Relaxed structures: Pm-3m NbIr3(110) on Cmcm Pd3S(110)

4 cells of NbIr3(110) on 3 of Pd3S(110), with [001] along [1-1-2]; the film is strained by +1.5% and −0.8% in the plane and +0.1% along its normal. The learned potential PET-MAD placed the film on the substrate, for up to three pairs of terminations. DFT then relaxed up to 6 Å on each side of the interface, with the rest of the substrate held and the rest of the film rigid, and the same atoms of each slab alone.

The interface (60 Ir, 20 Nb, 54 Pd and 18 S atoms), relaxed in r2SCAN+rVV10:
152
Lattice="4.5546 6.2993 0 -9.1092 6.2993 0 0 0 40.32" pbc="T T F"
S -1.406 1.577 7.347
S -5.961 7.877 7.347
S -1.406 7.877 7.347
Pd -2.531 4.716 8.105
Pd 2.023 4.716 8.105
Pd -2.531 11.015 8.105
Pd -4.848 6.319 8.641
Pd -0.293 6.319 8.641
Pd 4.261 6.319 8.641
Pd -0.294 3.124 8.651
Pd -4.848 9.423 8.651
Pd -0.294 9.423 8.651
Pd -7.194 7.869 9.257
Pd -2.64 7.869 9.257
Pd 1.915 7.869 9.257
S -3.907 4.725 9.952
S 0.647 4.725 9.952
S -3.907 11.024 9.952
Pd -6.224 4.731 10.676
Pd -1.67 4.731 10.676
Pd 2.885 4.731 10.676
Pd -0.415 1.57 11.001
Pd -4.97 7.869 11.001
Pd -0.415 7.869 11.001
S -7.292 7.875 11.614
S -2.737 7.875 11.614
S 1.817 7.876 11.614
Pd -3.993 4.722 12.299
Pd 0.561 4.722 12.299
Pd -3.993 11.021 12.299
Pd -1.749 3.15 12.977
Pd -6.304 6.299 12.977
Pd -1.749 6.299 12.977
Pd 2.805 6.299 12.977
Pd -6.304 9.449 12.977
Pd -1.749 9.449 12.977
Pd 0.497 1.575 13.627
Pd -4.058 7.874 13.627
Pd 0.497 7.874 13.627
S -5.405 4.705 14.358
S -0.877 4.72 14.38
S -5.372 11.018 14.351
Pd -3.111 11.101 14.873
Pd 1.375 4.598 14.976
Pd -3.313 5.364 15.043
Pd -1.76 7.899 15.348
Pd -6.28 8.014 15.311
Pd -1.735 1.545 15.368
S 0.554 2.007 15.847
S 0.537 8.199 15.924
S -4.033 7.527 15.952
Pd 3.5 5.066 16.667
Pd -1.873 3.961 16.821
Pd -0.083 6.156 16.812
Pd -7.767 6.47 16.995
Pd -3.376 9.51 16.966
Pd 1.69 3.141 17.641
Pd -0.411 9.472 17.611
Pd -2.833 6.437 17.711
Pd -5.254 7.805 17.954
Pd 1.862 7.822 17.97
S -0.181 4.443 18.335
S -6.801 4.72 18.255
S 3.735 6.474 18.43
Pd -0.442 2.35 19.439
Pd -2.792 3.917 19.39
Pd 1.784 5.414 19.395
Pd -4.95 5.522 19.423
Pd -0.496 7.126 19.389
Pd -2.776 8.598 19.431
Pd -5.088 10.13 19.364
Pd -7.265 7.137 19.508
Nb -0.539 4.749 20.786
Ir -2.77 6.287 20.83
Ir 4.074 6.267 20.766
Nb -5.036 7.876 20.81
Nb 1.746 7.876 20.807
Ir -0.492 9.44 20.85
Nb -2.757 10.994 20.763
Ir 1.788 3.128 20.89
Ir -2.773 3.929 22.135
Ir 1.776 5.508 22.141
Ir -0.489 7.084 22.137
Ir -2.766 8.659 22.145
Ir -5.044 10.247 22.122
Ir -0.502 2.35 22.152
Ir -5.056 5.5 22.152
Ir -7.35 7.062 22.169
Nb 1.782 3.141 23.521
Ir -0.493 4.714 23.521
Nb -2.773 6.29 23.515
Nb 4.058 6.29 23.546
Ir -5.052 7.869 23.514
Ir 1.782 7.868 23.507
Nb -0.501 9.446 23.516
Ir -2.772 11.011 23.521
Ir -0.504 2.358 24.889
Ir -2.776 3.931 24.888
Ir -5.057 5.509 24.89
Ir 1.771 5.507 24.888
Ir -7.333 7.077 24.895
Ir -0.498 7.078 24.888
Ir -2.78 8.654 24.888
Ir -5.051 10.231 24.885
Ir 1.777 3.145 26.267
Nb -0.501 4.719 26.267
Ir -2.778 6.295 26.267
Ir 4.054 6.295 26.267
Nb -5.056 7.868 26.267
Nb 1.776 7.869 26.267
Ir -0.501 9.444 26.267
Nb -2.779 11.018 26.267
Ir -0.502 2.357 27.644
Ir -2.779 3.932 27.641
Ir -5.057 5.507 27.644
Ir 1.775 5.507 27.644
Ir -7.333 7.082 27.641
Ir -0.501 7.082 27.641
Ir -2.779 8.656 27.644
Ir -5.056 10.232 27.641
Nb 1.775 3.146 29.038
Ir -0.502 4.719 29.003
Nb -2.78 6.296 29.038
Nb 4.052 6.296 29.038
Ir -5.056 7.869 29.003
Ir 1.776 7.869 29.003
Nb -0.502 9.446 29.038
Ir -2.779 11.019 29.003
Ir -0.506 2.359 30.371
Ir -2.778 3.929 30.369
Ir -5.06 5.508 30.371
Ir 1.772 5.508 30.371
Ir -7.332 7.078 30.369
Ir -0.501 7.078 30.369
Ir -2.783 8.658 30.371
Ir -5.055 10.228 30.369
Ir 1.778 3.145 31.726
Ir -2.777 6.295 31.726
Ir 4.055 6.295 31.726
Ir -0.499 9.445 31.726
Nb -0.5 4.723 31.845
Nb -5.055 7.873 31.845
Nb 1.777 7.873 31.845
Nb -2.778 11.022 31.845
Ir -0.509 2.369 33.001
Ir -2.768 3.918 32.999
Ir -5.064 5.519 33.001
Ir 1.768 5.519 33.001
Ir -7.323 7.068 32.999
Ir -0.491 7.068 32.999
Ir -2.787 8.669 33.001
Ir -5.046 10.218 32.999

The strained slab of Pm-3m NbIr3(110) alone (60 Ir and 20 Nb atoms), relaxed in r2SCAN+rVV10:
80
Lattice="4.5546 6.2993 0 -9.1092 6.2993 0 0 0 25.6" pbc="T T F"
Ir 1.761 3.166 6.76
Nb -0.517 4.742 6.771
Ir -2.794 6.316 6.76
Ir 4.038 6.316 6.76
Nb -5.071 7.891 6.771
Nb 1.761 7.891 6.771
Ir -0.516 9.466 6.76
Nb -2.794 11.041 6.771
Ir -0.527 2.384 7.886
Ir -2.784 3.949 7.886
Ir -5.082 5.534 7.886
Ir 1.75 5.534 7.886
Ir -7.338 7.099 7.885
Ir -0.507 7.099 7.885
Ir -2.804 8.683 7.886
Ir -5.061 10.248 7.885
Ir -0.517 4.742 9.334
Ir -5.071 7.891 9.334
Ir 1.761 7.891 9.334
Ir -2.794 11.041 9.334
Nb 1.761 3.167 9.383
Nb -2.794 6.317 9.383
Nb 4.038 6.317 9.383
Nb -0.517 9.466 9.383
Ir -0.519 2.383 10.725
Ir -2.792 3.95 10.725
Ir -5.073 5.533 10.726
Ir 1.759 5.533 10.725
Ir -7.347 7.1 10.725
Ir -0.515 7.1 10.725
Ir -2.796 8.682 10.726
Ir -5.069 10.249 10.725
Ir 1.761 3.167 12.111
Nb -0.517 4.741 12.111
Ir -2.793 6.317 12.111
Ir 4.039 6.317 12.111
Nb -5.071 7.891 12.111
Nb 1.761 7.891 12.111
Ir -0.516 9.466 12.111
Nb -2.794 11.04 12.111
Ir -0.517 2.379 13.488
Ir -2.794 3.954 13.486
Ir -5.072 5.529 13.488
Ir 1.76 5.529 13.488
Ir -7.349 7.104 13.486
Ir -0.517 7.104 13.486
Ir -2.795 8.679 13.488
Ir -5.071 10.254 13.486
Ir -0.517 4.742 14.847
Ir -5.072 7.891 14.847
Ir 1.76 7.891 14.847
Ir -2.794 11.041 14.847
Nb 1.76 3.169 14.882
Nb -2.795 6.318 14.882
Nb 4.037 6.318 14.882
Nb -0.518 9.468 14.882
Ir -0.521 2.381 16.215
Ir -2.793 3.951 16.213
Ir -5.076 5.531 16.215
Ir 1.756 5.531 16.215
Ir -7.348 7.1 16.213
Ir -0.516 7.1 16.213
Ir -2.798 8.68 16.215
Ir -5.071 10.25 16.213
Ir 1.762 3.168 17.57
Ir -2.792 6.317 17.57
Ir 4.04 6.317 17.57
Ir -0.515 9.467 17.57
Nb -0.516 4.745 17.689
Nb -5.07 7.895 17.689
Nb 1.762 7.895 17.689
Nb -2.793 11.044 17.689
Ir -0.525 2.392 18.845
Ir -2.784 3.941 18.843
Ir -5.079 5.541 18.845
Ir 1.753 5.541 18.845
Ir -7.338 7.09 18.843
Ir -0.506 7.09 18.843
Ir -2.802 8.691 18.845
Ir -5.061 10.24 18.843

The interface (60 Ir, 20 Nb, 54 Pd and 18 S atoms), relaxed in r2SCAN+rVV10:
152
Lattice="4.5546 6.2993 0 -9.1092 6.2993 0 0 0 40.32" pbc="T T F"
S -1.406 1.577 7.364
S -5.961 7.877 7.364
S -1.406 7.877 7.364
Pd -2.531 4.716 8.122
Pd 2.023 4.716 8.122
Pd -2.531 11.015 8.122
Pd -0.294 3.124 8.668
Pd -4.848 6.319 8.658
Pd -0.293 6.319 8.658
Pd 4.261 6.319 8.658
Pd -4.848 9.423 8.668
Pd -0.294 9.423 8.668
Pd -7.194 7.869 9.274
Pd -2.64 7.869 9.274
Pd 1.915 7.869 9.274
S -3.907 4.725 9.969
S 0.647 4.725 9.969
S -3.907 11.024 9.969
Pd -6.224 4.731 10.694
Pd -1.67 4.731 10.694
Pd 2.885 4.731 10.694
Pd -0.415 1.57 11.018
Pd -4.97 7.869 11.018
Pd -0.415 7.869 11.018
S -7.292 7.875 11.631
S -2.737 7.875 11.631
S 1.817 7.876 11.631
Pd -3.993 4.722 12.317
Pd 0.561 4.722 12.317
Pd -3.993 11.021 12.317
Pd -1.749 3.15 12.994
Pd -6.304 6.299 12.994
Pd -1.749 6.299 12.994
Pd 2.805 6.299 12.994
Pd -6.304 9.449 12.994
Pd -1.749 9.449 12.994
Pd 0.497 1.575 13.645
Pd -4.058 7.874 13.645
Pd 0.497 7.874 13.645
S -0.803 4.726 14.347
S -5.307 11.019 14.301
S -5.408 4.695 14.428
Pd -3.162 4.574 14.923
Pd 1.446 4.949 14.869
Pd -3.118 10.892 15.074
Pd -1.823 1.658 15.34
Pd -6.325 7.766 15.271
Pd -1.919 8.05 15.672
S 0.457 1.457 15.935
S 0.354 7.825 15.911
S -4.166 7.939 15.989
Pd 3.768 5.63 16.465
Pd -1.017 4.553 16.648
Pd 1.485 3.294 16.871
Pd -5.641 4.216 16.91
Pd -3.592 6.059 17.109
Pd -3.197 2.984 17.331
Pd 1.09 6.201 17.287
Pd -7.342 6.486 17.462
Pd -4.879 9.446 17.535
Pd -0.57 1.889 18.003
S 2.434 4.705 18.502
Pd -1.455 6.85 18.505
S -2.349 4.633 18.677
S -5.863 5.524 18.929
Pd -2.748 10.049 19.101
Pd -4.507 7.4 19.296
Pd -7.048 8.716 19.318
Pd -4.716 12.035 19.27
Pd -0.134 4.284 19.35
Pd -0.273 8.998 19.385
Pd 1.969 7.412 19.472
Ir -0.191 1.799 20.818
Ir -2.469 3.493 20.782
Ir 2.113 4.94 20.803
Ir -4.718 4.979 20.84
Ir -7.081 6.519 20.788
Ir -2.411 8.043 20.839
Ir -4.756 9.645 20.832
Ir -0.215 6.567 20.876
Nb -2.499 10.418 22.04
Nb -0.178 4.187 22.084
Nb 2.083 7.328 22.096
Nb -4.715 7.353 22.103
Ir -7.033 8.878 22.149
Ir -4.731 12.055 22.147
Ir -2.48 5.76 22.181
Ir -0.161 8.928 22.166
Ir -0.199 1.815 23.53
Ir -2.464 3.382 23.521
Ir -4.75 4.962 23.545
Ir 2.093 4.961 23.523
Ir -7.015 6.526 23.502
Ir -0.192 6.539 23.547
Ir -2.457 8.118 23.542
Ir -4.752 9.7 23.528
Nb -2.471 5.749 24.848
Nb -7.028 8.892 24.849
Nb -4.742 12.057 24.848
Ir -0.191 4.178 24.892
Ir -4.746 7.328 24.893
Ir 2.089 7.322 24.897
Nb -0.181 8.906 24.862
Ir -2.47 10.478 24.881
Ir -0.19 1.815 26.25
Ir -4.745 4.964 26.25
Ir 2.087 4.964 26.25
Ir -2.467 8.114 26.25
Ir -2.468 3.389 26.253
Ir -7.023 6.539 26.253
Ir -0.191 6.539 26.253
Ir -4.745 9.688 26.253
Nb -0.19 4.176 27.627
Ir -2.467 5.752 27.627
Nb -4.745 7.326 27.627
Nb 2.087 7.326 27.627
Ir -7.021 8.901 27.627
Ir -0.189 8.901 27.627
Nb -2.467 10.475 27.627
Ir -4.744 12.051 27.627
Ir -0.193 1.816 29.002
Ir -2.466 3.386 29.002
Ir -4.747 4.965 29.002
Ir 2.085 4.965 29.002
Ir -7.021 6.536 29.002
Ir -0.189 6.536 29.002
Ir -2.47 8.115 29.002
Ir -4.744 9.686 29.002
Ir -0.19 4.175 30.392
Nb -2.471 5.751 30.375
Ir -4.745 7.324 30.392
Ir 2.087 7.324 30.392
Nb -7.025 8.901 30.375
Nb -0.193 8.901 30.375
Ir -2.467 10.474 30.392
Nb -4.748 12.051 30.375
Ir -0.203 1.819 31.826
Ir -2.46 3.381 31.825
Ir -4.758 4.969 31.826
Ir 2.074 4.969 31.826
Ir -7.014 6.53 31.825
Ir -0.183 6.53 31.825
Ir -2.48 8.118 31.826
Ir -4.737 9.68 31.825
Nb -0.191 4.174 32.98
Ir -2.465 5.747 32.972
Nb -4.746 7.323 32.98
Nb 2.086 7.323 32.98
Ir -7.019 8.897 32.972
Ir -0.187 8.897 32.972
Nb -2.469 10.473 32.98
Ir -4.742 12.047 32.972

The strained slab of Pm-3m NbIr3(110) alone (60 Ir and 20 Nb atoms), relaxed in r2SCAN+rVV10:
80
Lattice="4.5546 6.2993 0 -9.1092 6.2993 0 0 0 25.6" pbc="T T F"
Ir -0.224 1.836 6.756
Ir -2.459 3.367 6.757
Ir -4.779 4.985 6.756
Ir 2.053 4.985 6.756
Ir -7.014 6.517 6.757
Ir -0.182 6.517 6.757
Ir -2.502 8.135 6.756
Ir -4.736 9.666 6.757
Nb -0.203 4.176 7.941
Nb -4.758 7.326 7.941
Nb 2.074 7.326 7.941
Nb -2.481 10.475 7.941
Ir -2.481 5.751 8.02
Ir -7.035 8.901 8.02
Ir -0.204 8.901 8.02
Ir -4.758 12.051 8.02
Ir -0.198 1.808 9.405
Ir -2.486 3.394 9.405
Ir -4.753 4.958 9.405
Ir 2.079 4.958 9.405
Ir -7.04 6.544 9.405
Ir -0.208 6.544 9.405
Ir -2.475 8.108 9.405
Ir -4.763 9.694 9.405
Nb -2.481 5.751 10.728
Nb -7.035 8.901 10.728
Nb -0.203 8.901 10.728
Nb -4.758 12.05 10.728
Ir -0.203 4.176 10.759
Ir -4.758 7.326 10.759
Ir 2.074 7.326 10.759
Ir -2.48 10.475 10.759
Ir -0.203 1.814 12.113
Ir -2.481 3.389 12.116
Ir -4.757 4.963 12.113
Ir 2.075 4.964 12.113
Ir -7.035 6.538 12.116
Ir -0.203 6.538 12.116
Ir -2.48 8.113 12.113
Ir -4.758 9.688 12.116
Nb -0.203 4.175 13.49
Ir -2.479 5.751 13.491
Nb -4.757 7.325 13.49
Nb 2.075 7.325 13.49
Ir -7.034 8.901 13.491
Ir -0.202 8.901 13.491
Nb -2.48 10.475 13.49
Ir -4.757 12.05 13.491
Ir -0.205 1.815 14.866
Ir -2.479 3.386 14.866
Ir -4.76 4.965 14.866
Ir 2.072 4.965 14.866
Ir -7.033 6.535 14.866
Ir -0.202 6.535 14.866
Ir -2.482 8.114 14.866
Ir -4.756 9.685 14.866
Nb -2.483 5.751 16.239
Nb -7.038 8.9 16.239
Nb -0.206 8.9 16.239
Nb -4.761 12.05 16.239
Ir -0.203 4.174 16.255
Ir -4.757 7.324 16.255
Ir 2.075 7.324 16.255
Ir -2.48 10.473 16.255
Ir -0.215 1.819 17.689
Ir -2.473 3.38 17.689
Ir -4.77 4.968 17.689
Ir 2.062 4.968 17.689
Ir -7.027 6.53 17.689
Ir -0.195 6.53 17.689
Ir -2.493 8.118 17.689
Ir -4.75 9.679 17.689
Nb -0.204 4.173 18.844
Ir -2.477 5.747 18.835
Nb -4.759 7.323 18.844
Nb 2.073 7.323 18.844
Ir -7.032 8.896 18.835
Ir -0.2 8.896 18.835
Nb -2.481 10.473 18.844
Ir -4.755 12.046 18.835

The interface (60 Ir, 20 Nb, 54 Pd and 18 S atoms), relaxed in r2SCAN+rVV10:
152
Lattice="4.5546 6.2993 0 -9.1092 6.2993 0 0 0 40.32" pbc="T T F"
Pd -0.386 1.571 7.279
Pd -4.941 7.871 7.279
Pd -0.386 7.871 7.279
S -7.252 7.877 7.658
S -2.698 7.877 7.658
S 1.857 7.877 7.658
Pd -4.028 4.722 8.525
Pd 0.526 4.722 8.525
Pd -4.028 11.021 8.525
Pd -1.766 3.18 9.106
Pd -6.322 6.268 9.1
Pd -1.767 6.268 9.1
Pd 2.788 6.268 9.1
Pd -6.321 9.479 9.106
Pd -1.766 9.479 9.106
Pd 0.539 1.577 9.797
Pd -4.015 7.877 9.797
Pd 0.539 7.877 9.797
S -5.334 4.728 10.43
S -0.779 4.728 10.43
S -5.334 11.027 10.43
Pd -3.089 4.727 11.122
Pd 1.465 4.727 11.122
Pd -3.089 11.027 11.122
Pd -1.789 1.575 11.454
Pd -6.343 7.874 11.454
Pd -1.789 7.874 11.454
S 0.432 1.576 12.069
S -4.123 7.876 12.069
S 0.432 7.876 12.069
Pd -5.398 4.724 12.774
Pd -0.843 4.724 12.774
Pd -5.398 11.024 12.774
Pd -3.152 3.15 13.425
Pd 1.403 3.15 13.425
Pd -7.706 6.299 13.425
Pd -3.152 6.299 13.425
Pd 1.403 6.299 13.425
Pd -3.152 9.449 13.425
Pd -0.906 1.575 14.075
Pd -5.46 7.874 14.075
Pd -0.906 7.874 14.075
S -6.716 4.719 14.748
S -2.164 4.708 14.748
S 2.305 4.753 14.782
Pd -4.493 4.773 15.348
Pd 0.042 4.74 15.491
Pd -4.624 10.809 15.496
Pd -7.67 7.984 15.732
Pd 1.358 7.737 15.777
Pd -3.18 7.945 16.018
S -5.432 8.495 16.304
S -0.952 1.505 16.372
S -0.891 7.559 16.363
Pd -2.3 4.686 17.039
Pd -2.442 10.556 17.018
Pd 2.168 5.36 17.113
Pd -5.409 6.44 17.245
Pd -0.057 9.4 17.455
Pd -0.002 3.044 17.726
Pd -8.762 6.449 17.698
Pd -0.284 6.461 18.391
Pd -2.492 1.794 18.513
Pd -4.456 9.344 18.473
Pd -3.125 6.796 18.671
S 1.728 3.897 18.959
S -4.306 4.79 18.989
S -3.275 11.278 19.171
Pd -1.612 4.26 19.533
Pd -6.339 7.455 19.468
Pd -1.594 8.861 19.512
Pd 3.068 5.813 19.573
Ir -3.813 3.355 20.826
Nb 0.643 5.021 20.828
Nb -1.512 1.852 20.905
Nb -6.031 5.021 20.856
Ir -8.408 6.558 20.908
Ir -1.521 6.582 20.893
Nb -3.881 8.119 20.875
Ir -6.058 9.703 20.885
Ir 0.728 2.61 22.195
Ir -1.553 4.213 22.219
Ir -3.801 5.781 22.213
Ir 3.018 5.762 22.237
Ir -6.121 7.349 22.194
Ir 0.751 7.36 22.183
Ir -1.546 8.922 22.183
Ir -3.844 10.467 22.233
Ir -1.543 1.844 23.587
Nb -3.838 3.41 23.57
Ir -6.1 4.988 23.558
Ir 0.737 4.978 23.575
Nb -8.387 6.558 23.582
Nb -1.531 6.56 23.59
Ir -3.815 8.127 23.583
Nb -6.103 9.713 23.591
Ir 0.738 7.349 24.948
Ir -1.542 8.927 24.95
Ir 0.723 2.624 24.96
Ir -1.544 4.199 24.958
Ir -3.825 5.771 24.958
Ir 2.997 5.769 24.96
Ir -6.099 7.339 24.952
Ir -3.818 10.494 24.959
Nb -1.548 1.834 26.331
Ir -3.824 3.41 26.331
Nb -6.102 4.984 26.331
Nb 0.73 4.984 26.331
Ir -8.379 6.56 26.331
Ir -1.547 6.56 26.331
Nb -3.825 8.134 26.331
Ir -6.101 9.709 26.331
Ir 0.729 2.622 27.708
Ir -1.547 4.197 27.706
Ir -3.825 5.772 27.708
Ir 3.006 5.772 27.708
Ir -6.102 7.347 27.706
Ir 0.73 7.347 27.706
Ir -1.548 8.922 27.708
Ir -3.825 10.497 27.706
Ir -1.548 1.835 29.067
Nb -3.826 3.412 29.102
Ir -6.102 4.984 29.067
Ir 0.73 4.984 29.067
Nb -8.38 6.561 29.102
Nb -1.549 6.561 29.102
Ir -3.825 8.134 29.067
Nb -6.103 9.711 29.102
Ir 0.725 2.624 30.435
Ir -1.547 4.194 30.433
Ir -3.829 5.774 30.435
Ir 3.003 5.774 30.435
Ir -6.101 7.343 30.433
Ir 0.731 7.343 30.433
Ir -1.552 8.923 30.435
Ir -3.824 10.493 30.433
Ir -3.823 3.411 31.79
Ir -8.377 6.56 31.79
Ir -1.546 6.56 31.79
Ir -6.1 9.71 31.79
Nb -1.546 1.839 31.909
Nb -6.101 4.988 31.909
Nb 0.731 4.988 31.909
Nb -3.824 8.138 31.909
Ir 0.722 2.635 33.065
Ir -1.537 4.184 33.063
Ir -3.833 5.784 33.065
Ir 2.999 5.784 33.065
Ir -6.092 7.333 33.063
Ir 0.74 7.333 33.063
Ir -1.555 8.934 33.065
Ir -3.814 10.483 33.063
